Relaxed surfaces of ZrZnN2 (I41/amd)

Miller indices refer to the conventional cell with roughly a = 4.4 Å, c = 9.8 Å. A slab's termination, or an adsorbate's site, needn't be the most stable one. Unless it was free, the lattice is the bulk crystal's, which may come from another functional.

A (001) slab (12 N, 6 Zn and 6 Zr atoms), relaxed in r2SCAN with the first 8 atoms held:
24
Lattice="4.3803 0 0 0 4.3803 0 0 0 27.4582" pbc="T T F"
N 2.19 2.19 12.335
Zr 2.19 0 12.52
Zn 0 2.19 12.52
N 0 0 12.706
N 2.19 0 14.752
Zr 0 0 14.938
Zn 2.19 2.19 14.938
N 0 2.19 15.123
N 0 0 7.532
Zn 2.19 0 7.711
Zr 0 2.19 7.745
N 2.19 2.19 7.872
Zn 0 0 9.81
N 0 2.19 9.841
Zr 2.19 2.19 10.105
N 2.19 0 10.271
N 0 0 17.188
Zr 0 2.19 17.353
Zn 2.19 0 17.648
N 2.19 2.19 17.617
N 0 2.19 19.586
Zn 0 0 19.748
Zr 2.19 2.19 19.713
N 2.19 0 19.926

A (101) slab (12 N, 6 Zn and 6 Zr atoms), relaxed in r2SCAN with the first 8 atoms held:
24
Lattice="4.3803 0 0 -2.1901 5.3077 0 0 0 25.9724" pbc="T T F"
Zn 2.19 4.799 11.49
N 0 4.968 11.567
Zr 2.19 1.693 12.487
N 0 1.862 12.564
N 2.19 3.726 13.408
Zr 0 3.895 13.485
N 2.19 0.62 14.406
Zn 0 0.789 14.482
N 2.19 1.603 7.658
Zn 0 1.667 7.843
Zr 2.19 3.431 8.636
N 0 3.627 8.621
N 0 0.224 9.392
Zr 2.19 0.372 9.36
N 2.19 2.477 10.452
Zn 0 2.83 10.636
Zn 2.19 2.758 15.337
N 0 3.111 15.521
N 0 0.056 16.58
Zr 0 5.216 16.613
Zr 0 2.157 17.337
N 2.19 1.96 17.352
Zn 2.19 3.921 18.13
N 0 3.985 18.314

A (100) slab (20 N, 10 Zn and 10 Zr atoms), relaxed in r2SCAN with the first 8 atoms held:
40
Lattice="4.3803 0 0 0 9.6696 0 0 0 23.7605" pbc="T T F"
Zr 0 0 11.88
N 2.19 0.186 11.88
N 0 2.232 11.88
Zr 2.19 2.417 11.88
N 2.19 4.649 11.88
Zn 0 4.835 11.88
Zn 2.19 7.252 11.88
N 0 7.438 11.88
N 2.19 0.146 7.487
N 0 2.271 7.487
N 2.19 4.523 7.546
N 0 7.564 7.546
Zr 2.19 2.438 7.6
Zn 0 4.499 7.622
Zn 2.19 7.588 7.622
Zr 0 9.649 7.6
Zn 2.19 0.14 9.698
Zn 0 2.278 9.698
N 2.19 2.507 9.684
Zr 2.19 4.874 9.659
N 0 5.032 9.713
N 2.19 7.055 9.713
Zr 0 7.214 9.659
N 0 9.58 9.684
N 0 5.032 14.048
N 2.19 7.055 14.048
Zn 2.19 0.14 14.062
Zn 0 2.278 14.062
N 2.19 2.507 14.076
Zr 2.19 4.874 14.101
Zr 0 7.214 14.101
N 0 9.58 14.076
Zn 0 4.499 16.139
Zn 2.19 7.588 16.139
Zr 2.19 2.438 16.16
N 2.19 4.523 16.214
N 0 7.564 16.214
Zr 0 9.649 16.16
N 2.19 0.146 16.273
N 0 2.271 16.273

A (211) slab (24 N, 12 Zn and 12 Zr atoms), relaxed in r2SCAN with the first 20 atoms held:
48
Lattice="5.7418 0 0 0.7295 8.4149 0 0 0 26.0395" pbc="T T F"
N 0.208 2.404 10.823
Zn 3.6 6.705 10.86
Zn 2.4 3.71 11.34
N 5.792 8.01 11.377
Zr 1.2 0.715 11.82
N 4.592 5.015 11.857
N 3.079 1.834 12.263
Zr 0.73 6.135 12.3
N 2.609 7.254 12.743
Zn 5.271 3.14 12.78
Zn 4.071 0.145 13.26
N 1.721 4.445 13.297
Zr 3.6 5.565 13.74
N 0.521 1.45 13.777
Zr 2.4 2.57 14.22
N 5.48 6.684 14.183
N 4.28 3.689 14.663
Zn 1.93 7.99 14.7
N 3.392 0.88 15.216
Zn 0.73 4.995 15.18
N 2.046 6.603 7.311
Zn 0.674 7.734 7.5
Zn 5.018 2.341 7.719
N 4.424 0.592 7.837
N 0.657 3.552 8.088
Zr 3.555 7.699 8.189
Zr 2.243 4.879 8.52
N 4.176 5.999 9.036
Zn 1.614 2.139 9.163
N 3.471 3.142 9.324
N 2.207 0.325 9.868
Zr 5.209 4.338 9.855
N 1.433 5.26 10.373
Zr 4.143 1.273 10.471
Zr 5.2 2.012 15.568
N 2.897 6.44 15.667
N 1.393 2.96 16.171
Zr 4.863 7.362 16.184
N 0.129 0.143 16.715
Zn 1.987 1.146 16.876
N 5.895 5.701 17.003
Zr 2.087 6.821 17.52
Zr 0.775 4 17.85
N 3.673 8.148 17.951
N 4.919 2.693 18.203
Zn 4.324 0.943 18.321
Zn 3.656 3.966 18.54
N 2.284 5.097 18.728
